Relaxed structures from a DFT study of the reaction O-H* + O-Hf(NMe2)3* → (O)2Hf(NMe2)2* + HNMe2 (later ligand exchange; following O-H* + Hf(NMe2)4 → O-Hf(NMe2)3* + HNMe2; the grafted Hf is bonded to one O and one OH of the surface) on amorphous HfO2 with 6.7 OH per nm²

They can include metastable forms and reference structures, such as a clean host or a free molecule. Learned potentials proposed many of the starting structures, and made any amorphous part.

A slab (C6H31Hf29N3O63), relaxed in r2SCAN+rVV10 with the first 49 atoms held:
132
Lattice="11.0452 0 0 -0.3012 10.8186 0 0 0 30" pbc="T T F"
H 3.936 6.808 6
O 4.147 7.473 6.655
H 0.503 1.544 7.021
H 2.618 3.776 7.005
O 1.034 0.885 7.479
O 1.971 3.436 7.627
H 6.892 8.544 7.691
O 1.544 9.102 7.87
O 9.528 8.735 8.066
Hf 3.057 7.979 8.209
H 4.377 10.627 8.22
O 2.018 6.307 8.3
O 4.565 9.685 8.312
O 6.901 8.257 8.61
Hf -0.088 9.996 8.559
O 10.165 4.413 8.75
Hf 2.333 1.742 8.914
O 4.261 1.958 8.916
Hf 1.026 4.792 8.981
H 6.879 6.044 8.958
O 9.872 0.572 9.287
O 6.962 5.309 9.578
O 7.571 2.533 9.751
Hf 8.725 8.243 9.782
O 1.72 0.124 9.932
Hf 5.617 9.168 10.042
O 1.548 3.061 10.13
Hf 8.717 4.309 10.109
O 3.958 7.954 10.117
Hf 5.618 2.347 10.356
O 9.403 6.454 10.389
O 10.53 9.066 10.431
O 5.564 0.263 10.567
Hf 8.797 1.012 10.78
O 7.66 9.826 10.836
O 0.983 5.385 10.872
O 5.046 4.194 10.951
O 6.887 7.56 10.973
O 9.74 2.813 11.216
Hf 6.206 5.764 11.69
O 1.466 8.172 11.661
Hf 0.733 10.249 11.7
Hf -0.152 6.857 11.828
Hf 0.517 3.438 11.92
O 7.726 4.499 11.956
O 4.279 2.079 12.061
O 6.846 1.814 12.203
Hf 3.387 7.977 12.179
O 5.192 9.052 12.168
O 9.958 0.166 12.262
O 0.981 1.474 12.333
O 4.174 6.114 12.327
Hf 5.179 0.307 12.629
O 10.283 5.033 12.58
O 2.793 10.169 12.551
Hf 4.022 4.01 12.765
O 9.402 8.106 12.796
Hf 7.377 8.658 12.768
O 2.088 3.843 13.146
O 6.758 6.857 13.494
O 6.71 10.443 13.49
Hf 7.476 3.146 13.613
O 5.763 4.246 13.623
O 0.451 9.905 13.721
O 0.418 6.856 13.887
Hf 10.786 1.064 13.978
O -0.076 3.153 14.216
O 8.86 1.742 14.259
O 3.053 8.101 14.257
O 4.446 0.132 14.515
Hf 10.215 5.154 14.56
Hf 10.174 8.602 14.737
Hf 2.254 10.074 14.735
O 8.265 4.716 14.819
H 5.773 4.938 14.911
O 7.92 8.746 14.912
O 3.187 5.149 14.968
Hf 7.916 0.149 15.133
O 1.569 1.22 15.057
O 6.559 1.868 15.084
Hf 1.842 3.314 15.144
O 3.887 2.835 15.315
Hf 1.954 6.775 15.374
O 9.625 10.521 15.38
Hf 7.432 6.718 15.499
O 9.483 6.844 15.526
O 0.736 5.053 15.814
O 5.839 5.351 15.848
O 0.991 8.598 15.841
Hf 4.934 1.296 16.081
H 5.094 8.004 16.394
O 3.122 10.632 16.658
O 6.262 10.71 16.712
Hf 4.161 4.577 16.77
O 5.972 7.92 16.794
H 6.121 9.754 16.897
O 3.077 6.482 17.115
O 2.305 3.591 17.24
H 2.582 10.593 17.451
O 5.002 2.702 17.612
H 1.636 4.183 17.603
H 7.867 4.372 17.707
H 9.495 5.083 17.662
N 7.896 6.479 17.734
H 9.777 7.483 17.775
H 3.339 7.114 17.865
H 8.367 8.536 17.964
C 8.486 5.187 18.09
C 8.777 7.55 18.221
H 5.412 2.913 18.453
O 5.036 5.136 18.514
H 4.654 9.89 18.538
Hf 5.899 6.796 18.717
H 8.584 5.078 19.18
N 4.147 7.949 19.17
H 8.89 7.503 19.311
C 4.088 9.387 19.322
H 3.05 9.758 19.285
H 3.413 6.243 20.182
H 2.344 7.653 20.245
C 3.396 7.332 20.264
H 4.49 9.711 20.296
H 6.915 8.921 20.526
N 6.662 6.833 20.608
H 6.493 4.789 21.034
H 3.807 7.602 21.249
C 7.044 8.084 21.223
C 6.82 5.715 21.511
H 8.098 8.089 21.542
H 7.868 5.583 21.823
H 6.435 8.307 22.112
H 6.226 5.847 22.429

A slab (C6H31Hf29N3O63), relaxed in r2SCAN+rVV10 with the first 49 atoms held:
132
Lattice="11.0452 0 0 -0.3012 10.8186 0 0 0 30" pbc="T T F"
H 3.936 6.808 6
O 4.147 7.473 6.655
H 0.503 1.544 7.021
H 2.618 3.776 7.005
O 1.034 0.885 7.479
O 1.971 3.436 7.627
H 6.892 8.544 7.691
O 1.544 9.102 7.87
O 9.528 8.735 8.066
Hf 3.057 7.979 8.209
H 4.377 10.627 8.22
O 2.018 6.307 8.3
O 4.565 9.685 8.312
O 6.901 8.257 8.61
Hf -0.088 9.996 8.559
O 10.165 4.413 8.75
Hf 2.333 1.742 8.914
O 4.261 1.958 8.916
Hf 1.026 4.792 8.981
H 6.879 6.044 8.958
O 9.872 0.572 9.287
O 6.962 5.309 9.578
O 7.571 2.533 9.751
Hf 8.725 8.243 9.782
O 1.72 0.124 9.932
Hf 5.617 9.168 10.042
O 1.548 3.061 10.13
Hf 8.717 4.309 10.109
O 3.958 7.954 10.117
Hf 5.618 2.347 10.356
O 9.403 6.454 10.389
O 10.53 9.066 10.431
O 5.564 0.263 10.567
Hf 8.797 1.012 10.78
O 7.66 9.826 10.836
O 0.983 5.385 10.872
O 5.046 4.194 10.951
O 6.887 7.56 10.973
O 9.74 2.813 11.216
Hf 6.206 5.764 11.69
O 1.466 8.172 11.661
Hf 0.733 10.249 11.7
Hf -0.152 6.857 11.828
Hf 0.517 3.438 11.92
O 7.726 4.499 11.956
O 4.279 2.079 12.061
O 6.846 1.814 12.203
Hf 3.387 7.977 12.179
O 5.192 9.052 12.168
O 9.964 0.17 12.258
O 0.988 1.479 12.334
O 4.174 6.116 12.33
Hf 5.174 0.304 12.635
O 10.278 5.035 12.573
O 2.795 10.179 12.555
Hf 4.025 4.003 12.764
O 9.4 8.114 12.791
Hf 7.372 8.653 12.774
O 2.086 3.881 13.153
O 6.768 6.849 13.503
O 6.706 10.441 13.493
Hf 7.475 3.141 13.609
O 5.765 4.247 13.614
O 0.45 9.911 13.722
O 0.418 6.858 13.877
Hf 10.78 1.066 13.975
O -0.078 3.152 14.199
O 8.854 1.735 14.263
O 3.038 8.114 14.255
O 4.451 0.12 14.533
Hf 10.205 5.143 14.551
Hf 10.157 8.614 14.728
Hf 2.248 10.09 14.743
O 8.268 4.696 14.823
H 5.784 4.897 14.92
O 7.916 8.747 14.915
O 3.189 5.198 15.007
Hf 7.906 0.145 15.141
O 1.558 1.228 15.057
O 6.548 1.869 15.07
Hf 1.842 3.323 15.142
O 3.882 2.85 15.276
Hf 1.912 6.793 15.342
O 9.619 10.525 15.382
Hf 7.436 6.696 15.518
O 9.488 6.845 15.496
O 0.725 5.045 15.802
O 0.977 8.611 15.843
O 5.852 5.315 15.852
Hf 4.92 1.332 16.076
H 5.201 7.88 16.48
O 3.078 10.711 16.679
O 6.261 10.761 16.736
Hf 4.156 4.636 16.792
O 6.084 7.79 16.864
O 2.966 6.491 17.14
H 6.137 9.848 17.056
O 2.316 3.575 17.232
H 2.483 10.774 17.431
H 9.631 4.968 17.469
O 5.019 2.777 17.596
H 1.636 4.139 17.616
H 8.019 4.245 17.651
N 8.039 6.35 17.731
H 9.918 7.365 17.728
C 8.667 5.055 17.995
H 2.989 6.888 18.014
H 8.509 8.406 17.978
H 4.303 9.074 17.989
C 8.931 7.419 18.205
H 5.448 2.909 18.444
O 4.89 5.335 18.511
Hf 6.159 6.705 18.891
C 4.39 9.304 19.049
H 8.865 4.918 19.066
H 4.745 10.347 19.128
H 9.095 7.36 19.288
H 3.365 9.296 19.465
N 5.246 8.373 19.743
H 5.91 4.125 20.502
N 6.96 5.938 20.619
H 7.602 3.952 21.031
C 6.704 4.589 21.09
H 8.082 7.629 21.194
C 5.21 8.674 21.164
H 8.918 6.082 21.436
H 5.602 9.683 21.372
C 7.936 6.582 21.473
H 4.179 8.651 21.551
H 5.793 7.955 21.735
H 6.382 4.59 22.142
H 7.615 6.57 22.526

A slab (C6H31Hf29N3O63), relaxed in r2SCAN+rVV10 with the first 49 atoms held:
132
Lattice="11.0452 0 0 -0.3012 10.8186 0 0 0 30" pbc="T T F"
H 3.936 6.808 6
O 4.146 7.474 6.655
H 0.503 1.544 7.021
H 2.618 3.776 7.006
O 1.034 0.885 7.479
O 1.971 3.436 7.627
H 6.892 8.544 7.691
O 1.544 9.102 7.87
O 9.528 8.735 8.066
Hf 3.057 7.979 8.209
H 4.377 10.627 8.22
O 2.018 6.307 8.3
O 4.565 9.685 8.312
O 6.901 8.256 8.61
Hf -0.088 9.996 8.558
O 10.165 4.413 8.75
Hf 2.333 1.742 8.914
O 4.261 1.958 8.916
Hf 1.026 4.792 8.981
H 6.879 6.044 8.958
O 9.872 0.572 9.287
O 6.962 5.309 9.578
O 7.57 2.533 9.751
Hf 8.725 8.243 9.782
O 1.72 0.124 9.932
Hf 5.617 9.168 10.042
O 1.548 3.061 10.13
Hf 8.717 4.309 10.109
O 3.958 7.954 10.117
Hf 5.618 2.347 10.356
O 9.403 6.454 10.39
O 10.53 9.066 10.431
O 5.564 0.263 10.567
Hf 8.797 1.012 10.78
O 7.66 9.826 10.836
O 0.983 5.385 10.872
O 5.046 4.194 10.951
O 6.887 7.56 10.973
O 9.74 2.813 11.216
Hf 6.206 5.764 11.69
O 1.466 8.172 11.661
Hf 0.732 10.249 11.7
Hf -0.152 6.857 11.828
Hf 0.517 3.438 11.92
O 7.726 4.499 11.956
O 4.279 2.08 12.061
O 6.846 1.814 12.203
Hf 3.387 7.977 12.179
O 5.192 9.052 12.168
O 9.957 0.167 12.262
O 0.98 1.474 12.333
O 4.174 6.114 12.329
Hf 5.178 0.307 12.629
O 10.283 5.033 12.58
O 2.793 10.17 12.551
Hf 4.022 4.01 12.765
O 9.402 8.106 12.795
Hf 7.377 8.658 12.767
O 2.087 3.843 13.146
O 6.757 6.857 13.493
O 6.71 10.443 13.49
Hf 7.475 3.146 13.613
O 5.762 4.246 13.624
O 0.451 9.905 13.721
O 0.418 6.856 13.887
Hf 10.786 1.064 13.979
O -0.076 3.154 14.217
O 8.86 1.743 14.259
O 3.053 8.101 14.256
O 4.446 0.132 14.515
Hf 10.215 5.155 14.56
Hf 10.173 8.602 14.737
Hf 2.254 10.075 14.735
O 8.264 4.718 14.819
H 5.773 4.937 14.912
O 7.92 8.746 14.911
O 3.186 5.148 14.969
Hf 7.916 0.149 15.133
O 1.569 1.219 15.057
O 6.559 1.868 15.084
Hf 1.842 3.315 15.144
O 3.887 2.834 15.317
Hf 1.953 6.775 15.374
O 9.625 10.521 15.38
Hf 7.432 6.717 15.498
O 9.484 6.844 15.526
O 0.736 5.054 15.814
O 5.839 5.351 15.85
O 0.991 8.597 15.841
Hf 4.935 1.295 16.082
H 5.091 8 16.391
O 3.122 10.632 16.658
O 6.261 10.706 16.711
Hf 4.161 4.575 16.77
O 5.969 7.92 16.79
H 6.118 9.75 16.891
O 3.077 6.482 17.114
O 2.304 3.59 17.241
H 2.581 10.596 17.451
O 5.002 2.701 17.612
H 1.636 4.182 17.606
H 7.877 4.375 17.702
H 9.501 5.097 17.664
N 7.894 6.483 17.731
H 9.77 7.496 17.774
H 3.336 7.114 17.864
H 8.354 8.542 17.959
C 8.49 5.193 18.088
C 8.769 7.559 18.217
H 5.409 2.91 18.456
O 5.034 5.136 18.515
H 4.666 9.893 18.547
Hf 5.897 6.796 18.715
H 8.584 5.083 19.178
N 4.151 7.951 19.174
H 8.88 7.513 19.308
C 4.094 9.389 19.326
H 3.057 9.762 19.281
H 3.397 6.248 20.174
C 3.396 7.336 20.266
H 2.349 7.674 20.255
H 4.488 9.713 20.303
H 6.902 8.921 20.535
N 6.662 6.831 20.606
H 6.51 4.782 21.017
C 7.042 8.08 21.226
H 3.815 7.59 21.252
C 6.833 5.708 21.5
H 8.099 8.089 21.536
H 7.884 5.58 21.804
H 6.439 8.293 22.121
H 6.243 5.828 22.421

A slab (C6H31Hf29N3O63), relaxed in r2SCAN+rVV10 with the first 49 atoms held:
132
Lattice="11.0452 0 0 -0.3012 10.8186 0 0 0 30" pbc="T T F"
H 3.936 6.808 6
O 4.147 7.473 6.655
H 0.503 1.544 7.021
H 2.618 3.776 7.005
O 1.034 0.885 7.479
O 1.971 3.436 7.627
H 6.892 8.544 7.691
O 1.544 9.102 7.87
O 9.528 8.735 8.066
Hf 3.057 7.979 8.209
H 4.377 10.627 8.22
O 2.018 6.307 8.3
O 4.565 9.685 8.312
O 6.901 8.257 8.61
Hf -0.088 9.996 8.559
O 10.165 4.413 8.75
Hf 2.333 1.742 8.914
O 4.261 1.958 8.916
Hf 1.026 4.792 8.981
H 6.879 6.044 8.958
O 9.872 0.572 9.287
O 6.962 5.309 9.578
O 7.571 2.533 9.751
Hf 8.725 8.243 9.782
O 1.72 0.124 9.932
Hf 5.617 9.168 10.042
O 1.548 3.061 10.13
Hf 8.717 4.309 10.109
O 3.958 7.954 10.117
Hf 5.618 2.347 10.356
O 9.403 6.454 10.389
O 10.53 9.066 10.431
O 5.564 0.263 10.567
Hf 8.797 1.012 10.78
O 7.66 9.826 10.836
O 0.983 5.385 10.872
O 5.046 4.194 10.951
O 6.887 7.56 10.973
O 9.74 2.813 11.216
Hf 6.206 5.764 11.69
O 1.466 8.172 11.661
Hf 0.733 10.249 11.7
Hf -0.152 6.857 11.828
Hf 0.517 3.438 11.92
O 7.726 4.499 11.956
O 4.279 2.079 12.061
O 6.846 1.814 12.203
Hf 3.387 7.977 12.179
O 5.192 9.052 12.168
O 9.957 0.167 12.262
O 0.98 1.474 12.333
O 4.174 6.114 12.327
Hf 5.179 0.307 12.629
O 10.282 5.033 12.579
O 2.793 10.169 12.551
Hf 4.022 4.01 12.766
O 9.402 8.106 12.796
Hf 7.377 8.658 12.768
O 2.088 3.842 13.145
O 6.758 6.857 13.494
O 6.71 10.443 13.49
Hf 7.476 3.146 13.613
O 5.763 4.246 13.623
O 0.451 9.905 13.721
O 0.418 6.855 13.887
Hf 10.786 1.064 13.978
O -0.076 3.154 14.215
O 8.86 1.742 14.26
O 3.053 8.101 14.257
O 4.446 0.13 14.515
Hf 10.215 5.155 14.559
Hf 10.174 8.602 14.737
Hf 2.255 10.074 14.734
O 8.265 4.717 14.819
H 5.772 4.939 14.911
O 7.919 8.745 14.912
O 3.187 5.148 14.966
Hf 7.916 0.149 15.133
O 1.568 1.219 15.057
O 6.559 1.869 15.084
Hf 1.842 3.314 15.143
O 3.886 2.834 15.314
Hf 1.954 6.774 15.375
O 9.625 10.52 15.38
Hf 7.433 6.716 15.499
O 9.484 6.844 15.526
O 0.736 5.053 15.814
O 5.838 5.352 15.848
O 0.991 8.597 15.841
Hf 4.934 1.297 16.081
H 5.094 8.005 16.398
O 3.121 10.634 16.658
O 6.262 10.711 16.714
Hf 4.16 4.578 16.769
O 5.972 7.921 16.798
H 6.122 9.755 16.899
O 3.077 6.48 17.114
O 2.305 3.59 17.239
H 2.578 10.6 17.449
O 5.002 2.703 17.611
H 1.635 4.18 17.604
H 7.851 4.363 17.693
H 9.484 5.063 17.662
N 7.894 6.47 17.732
H 9.785 7.456 17.778
H 3.34 7.115 17.866
H 8.385 8.522 17.967
C 8.473 5.171 18.085
C 8.785 7.532 18.222
H 5.411 2.915 18.452
O 5.038 5.136 18.514
H 4.636 9.88 18.538
Hf 5.897 6.797 18.715
H 8.563 5.055 19.175
N 4.131 7.936 19.162
H 8.895 7.481 19.312
C 4.071 9.373 19.319
H 3.033 9.744 19.283
H 3.398 6.226 20.168
H 2.331 7.639 20.243
C 3.383 7.315 20.256
H 4.472 9.695 20.295
H 6.927 8.935 20.483
N 6.658 6.851 20.606
H 6.472 4.817 21.068
H 3.798 7.579 21.241
C 7.046 8.111 21.198
C 6.805 5.749 21.529
H 8.099 8.115 21.522
H 7.851 5.615 21.846
H 6.433 8.357 22.079
H 6.21 5.902 22.443

A slab (C4H24Hf29N2O63), relaxed in r2SCAN+rVV10 with the first 49 atoms held:
122
Lattice="11.0452 0 0 -0.3012 10.8186 0 0 0 30" pbc="T T F"
H 3.936 6.808 6
O 4.147 7.473 6.655
H 0.503 1.544 7.021
H 2.618 3.776 7.005
O 1.034 0.885 7.479
O 1.971 3.436 7.627
H 6.892 8.544 7.691
O 1.544 9.102 7.87
O 9.528 8.735 8.066
Hf 3.057 7.979 8.209
H 4.377 10.627 8.22
O 2.018 6.307 8.3
O 4.565 9.685 8.312
O 6.901 8.257 8.61
Hf -0.088 9.996 8.559
O 10.165 4.413 8.75
Hf 2.333 1.742 8.914
O 4.261 1.958 8.916
Hf 1.026 4.792 8.981
H 6.879 6.044 8.958
O 9.872 0.572 9.287
O 6.962 5.309 9.578
O 7.571 2.533 9.751
Hf 8.725 8.243 9.782
O 1.72 0.124 9.932
Hf 5.617 9.168 10.042
O 1.548 3.061 10.13
Hf 8.717 4.309 10.109
O 3.958 7.954 10.117
Hf 5.618 2.347 10.356
O 9.403 6.454 10.389
O 10.53 9.066 10.431
O 5.564 0.263 10.567
Hf 8.797 1.012 10.78
O 7.66 9.826 10.836
O 0.983 5.385 10.872
O 5.046 4.194 10.951
O 6.887 7.56 10.973
O 9.74 2.813 11.216
Hf 6.206 5.764 11.69
O 1.466 8.172 11.661
Hf 0.733 10.249 11.7
Hf -0.152 6.857 11.828
Hf 0.517 3.438 11.92
O 7.726 4.499 11.956
O 4.279 2.079 12.061
O 6.846 1.814 12.203
Hf 3.387 7.977 12.179
O 5.192 9.052 12.168
O 9.959 0.182 12.257
O 4.17 6.114 12.338
O 0.988 1.5 12.352
O 2.767 10.182 12.541
Hf 5.181 0.304 12.625
O 10.307 5.037 12.615
Hf 4.041 3.98 12.764
O 9.405 8.09 12.773
Hf 7.39 8.672 12.751
O 2.094 3.954 13.217
O 6.746 6.871 13.453
O 6.717 10.457 13.46
Hf 7.428 3.175 13.626
O 5.732 4.249 13.665
O 0.412 9.904 13.705
O 0.404 6.878 13.93
Hf 10.765 1.074 13.986
O 3.017 8.084 14.231
O 8.843 1.763 14.252
O -0.064 3.155 14.274
O 4.151 10.776 14.515
Hf 10.24 5.166 14.606
Hf 10.131 8.591 14.741
Hf 2.189 10.066 14.729
O 8.274 4.721 14.81
O 7.965 8.77 14.846
Hf 7.921 0.147 15.105
O 1.554 1.194 15.072
O 6.523 1.853 15.074
O 3.894 2.713 15.147
Hf 1.845 3.294 15.187
O 3.252 5.245 15.27
H 4.87 8.094 15.301
Hf 7.385 6.657 15.409
Hf 1.935 6.821 15.425
O 9.626 10.545 15.387
O 9.46 6.836 15.601
O 0.945 8.651 15.833
O 0.774 5.063 15.862
Hf 4.921 1.152 16.029
O 5.584 8.068 15.961
O 5.985 5.487 16.258
H 5.911 9.608 16.422
Hf 4.467 4.291 16.559
O 6.168 10.568 16.568
O 3.033 10.616 16.716
O 3.083 7.481 17.078
O 2.473 3.363 17.194
H 2.834 8.389 17.302
H 2.665 0.07 17.353
O 5.188 2.506 17.602
N 7.404 7.133 17.684
H 7.755 9.217 17.652
H 1.993 3.947 17.789
Hf 5.131 7.036 17.769
H 9.21 8.225 17.863
H 7.504 5.048 18.084
C 8.144 8.314 18.12
O 4.308 5.325 18.23
H 9.064 5.89 18.161
C 7.99 5.977 18.384
H 5.006 2.561 18.542
H 6.036 9.908 18.943
H 8.08 8.449 19.207
N 4.906 8.199 19.433
H 7.891 6.085 19.473
C 5.409 9.519 19.745
H 4.578 10.23 19.888
H 3.631 6.739 20.263
C 4.02 7.732 20.491
H 3.164 8.413 20.618
H 5.995 9.524 20.676
H 4.542 7.683 21.458

A slab (C4H24Hf29N2O63), relaxed in r2SCAN+rVV10 with the first 49 atoms held:
122
Lattice="11.0452 0 0 -0.3012 10.8186 0 0 0 30" pbc="T T F"
H 3.936 6.808 6
O 4.147 7.473 6.655
H 0.503 1.544 7.021
H 2.618 3.776 7.005
O 1.034 0.885 7.479
O 1.971 3.436 7.627
H 6.892 8.544 7.691
O 1.544 9.102 7.87
O 9.528 8.735 8.066
Hf 3.057 7.979 8.209
H 4.377 10.627 8.22
O 2.018 6.307 8.3
O 4.565 9.685 8.312
O 6.901 8.257 8.61
Hf -0.088 9.996 8.559
O 10.165 4.413 8.75
Hf 2.333 1.742 8.914
O 4.261 1.958 8.916
Hf 1.026 4.792 8.981
H 6.879 6.044 8.958
O 9.872 0.572 9.287
O 6.962 5.309 9.578
O 7.571 2.533 9.751
Hf 8.725 8.243 9.782
O 1.72 0.124 9.932
Hf 5.617 9.168 10.042
O 1.548 3.061 10.13
Hf 8.717 4.309 10.109
O 3.958 7.954 10.117
Hf 5.618 2.347 10.356
O 9.403 6.454 10.389
O 10.53 9.066 10.431
O 5.564 0.263 10.567
Hf 8.797 1.012 10.78
O 7.66 9.826 10.836
O 0.983 5.385 10.872
O 5.046 4.194 10.951
O 6.887 7.56 10.973
O 9.74 2.813 11.216
Hf 6.206 5.764 11.69
O 1.466 8.172 11.661
Hf 0.733 10.249 11.7
Hf -0.152 6.857 11.828
Hf 0.517 3.438 11.92
O 7.726 4.499 11.956
O 4.279 2.079 12.061
O 6.846 1.814 12.203
Hf 3.387 7.977 12.179
O 5.192 9.052 12.168
O 9.958 0.182 12.258
O 4.171 6.114 12.34
O 0.987 1.5 12.352
O 2.766 10.182 12.541
Hf 5.183 0.304 12.625
O 10.307 5.037 12.615
Hf 4.041 3.979 12.765
O 9.405 8.088 12.773
Hf 7.391 8.672 12.751
O 2.093 3.954 13.217
O 6.746 6.872 13.453
O 6.717 10.457 13.46
Hf 7.428 3.176 13.626
O 5.733 4.249 13.666
O 0.413 9.904 13.705
O 0.405 6.878 13.929
Hf 10.764 1.075 13.986
O 3.018 8.085 14.231
O 8.842 1.762 14.252
O -0.065 3.155 14.273
O 4.152 10.775 14.514
Hf 10.241 5.166 14.605
Hf 10.132 8.591 14.741
Hf 2.19 10.065 14.727
O 8.276 4.722 14.809
O 7.966 8.77 14.845
Hf 7.921 0.146 15.106
O 1.552 1.194 15.073
O 6.523 1.854 15.074
O 3.894 2.713 15.141
Hf 1.845 3.29 15.185
O 3.253 5.246 15.267
H 4.871 8.095 15.304
Hf 7.387 6.658 15.408
Hf 1.935 6.82 15.426
O 9.626 10.544 15.388
O 9.461 6.836 15.6
O 0.946 8.651 15.833
O 0.776 5.062 15.861
Hf 4.921 1.151 16.027
O 5.586 8.069 15.964
O 5.988 5.486 16.256
H 5.911 9.607 16.422
Hf 4.47 4.29 16.551
O 6.168 10.567 16.568
O 3.032 10.617 16.714
O 3.085 7.48 17.079
O 2.475 3.364 17.191
H 2.662 0.071 17.348
H 2.838 8.389 17.299
O 5.188 2.505 17.6
N 7.406 7.129 17.684
H 7.748 9.215 17.663
H 1.996 3.951 17.784
Hf 5.133 7.033 17.771
H 9.21 8.229 17.851
H 7.515 5.043 18.07
H 9.074 5.889 18.141
C 8.145 8.311 18.12
O 4.309 5.322 18.225
C 8.002 5.972 18.373
H 4.984 2.563 18.536
H 6.033 9.907 18.949
H 8.093 8.437 19.21
N 4.91 8.194 19.436
H 7.911 6.072 19.464
C 5.413 9.513 19.753
H 4.582 10.221 19.907
H 3.643 6.726 20.261
C 4.029 7.72 20.494
H 3.17 8.396 20.626
H 6.007 9.512 20.679
H 4.553 7.668 21.459

A slab (C4H24Hf29N2O63), relaxed in r2SCAN+rVV10 with the first 49 atoms held:
122
Lattice="11.0452 0 0 -0.3012 10.8186 0 0 0 30" pbc="T T F"
H 3.936 6.808 6
O 4.147 7.473 6.655
H 0.503 1.544 7.021
H 2.618 3.776 7.005
O 1.034 0.885 7.479
O 1.971 3.436 7.627
H 6.892 8.544 7.691
O 1.544 9.102 7.87
O 9.528 8.735 8.066
Hf 3.057 7.979 8.209
H 4.377 10.627 8.22
O 2.018 6.307 8.3
O 4.565 9.685 8.312
O 6.901 8.257 8.61
Hf -0.088 9.996 8.559
O 10.165 4.413 8.75
Hf 2.333 1.742 8.914
O 4.261 1.958 8.916
Hf 1.026 4.792 8.981
H 6.879 6.044 8.958
O 9.872 0.572 9.287
O 6.962 5.309 9.578
O 7.571 2.533 9.751
Hf 8.725 8.243 9.782
O 1.72 0.124 9.932
Hf 5.617 9.168 10.042
O 1.548 3.061 10.13
Hf 8.717 4.309 10.109
O 3.958 7.954 10.117
Hf 5.618 2.347 10.356
O 9.403 6.454 10.389
O 10.53 9.066 10.431
O 5.564 0.263 10.567
Hf 8.797 1.012 10.78
O 7.66 9.826 10.836
O 0.983 5.385 10.872
O 5.046 4.194 10.951
O 6.887 7.56 10.973
O 9.74 2.813 11.216
Hf 6.206 5.764 11.69
O 1.466 8.172 11.661
Hf 0.733 10.249 11.7
Hf -0.152 6.857 11.828
Hf 0.517 3.438 11.92
O 7.726 4.499 11.956
O 4.279 2.079 12.061
O 6.846 1.814 12.203
Hf 3.387 7.977 12.179
O 5.192 9.052 12.168
O 9.95 0.158 12.268
O 0.972 1.469 12.336
O 4.168 6.111 12.325
Hf 5.163 0.305 12.631
O 10.302 5.031 12.602
O 2.795 10.164 12.558
Hf 7.392 8.678 12.75
Hf 4.017 4.019 12.769
O 9.408 8.087 12.789
O 2.088 3.797 13.135
O 6.732 6.879 13.464
O 6.706 10.447 13.485
Hf 7.48 3.145 13.61
O 5.763 4.245 13.628
O 0.456 9.899 13.723
O 0.408 6.871 13.907
Hf 10.795 1.059 13.987
O 8.871 1.747 14.244
O -0.068 3.159 14.261
O 3.113 8.091 14.268
O 4.45 0.119 14.527
Hf 10.249 5.184 14.589
Hf 10.19 8.579 14.745
O 8.274 4.754 14.787
Hf 2.251 10.073 14.756
H 5.756 4.938 14.913
O 3.202 5.075 14.923
O 7.973 8.749 14.862
Hf 7.936 0.147 15.114
O 1.586 1.2 15.063
O 6.58 1.875 15.102
Hf 1.85 3.308 15.144
O 3.886 2.779 15.347
Hf 7.421 6.707 15.413
Hf 2.045 6.769 15.433
H 4.91 8.097 15.412
O 9.645 10.523 15.386
O 9.475 6.845 15.62
O 0.779 5.081 15.837
O 1.033 8.593 15.837
O 5.85 5.326 15.862
Hf 4.96 1.262 16.1
O 5.618 8.052 16.081
H 5.952 9.674 16.523
O 6.233 10.622 16.629
O 3.162 10.584 16.702
Hf 4.166 4.498 16.763
O 3.312 6.576 16.999
O 2.3 3.584 17.253
H 2.614 10.543 17.49
O 5.041 2.674 17.643
H 1.627 4.166 17.624
N 7.353 6.908 17.674
H 7.548 4.808 17.802
H 7.603 9.013 17.832
Hf 5.11 7.101 17.927
H 9.111 8.086 17.916
H 9.064 5.713 18.054
C 7.982 5.705 18.245
C 8.05 8.089 18.205
O 4.996 5.252 18.437
H 5.466 2.903 18.473
H 5.422 10.082 18.814
H 7.827 5.651 19.329
H 8.005 8.114 19.302
N 4.78 8.228 19.578
C 4.994 9.652 19.722
H 4.055 10.184 19.937
H 5.684 9.871 20.55
H 4.083 6.573 20.673
C 4.219 7.649 20.788
H 3.244 8.094 21.031
H 4.88 7.817 21.651
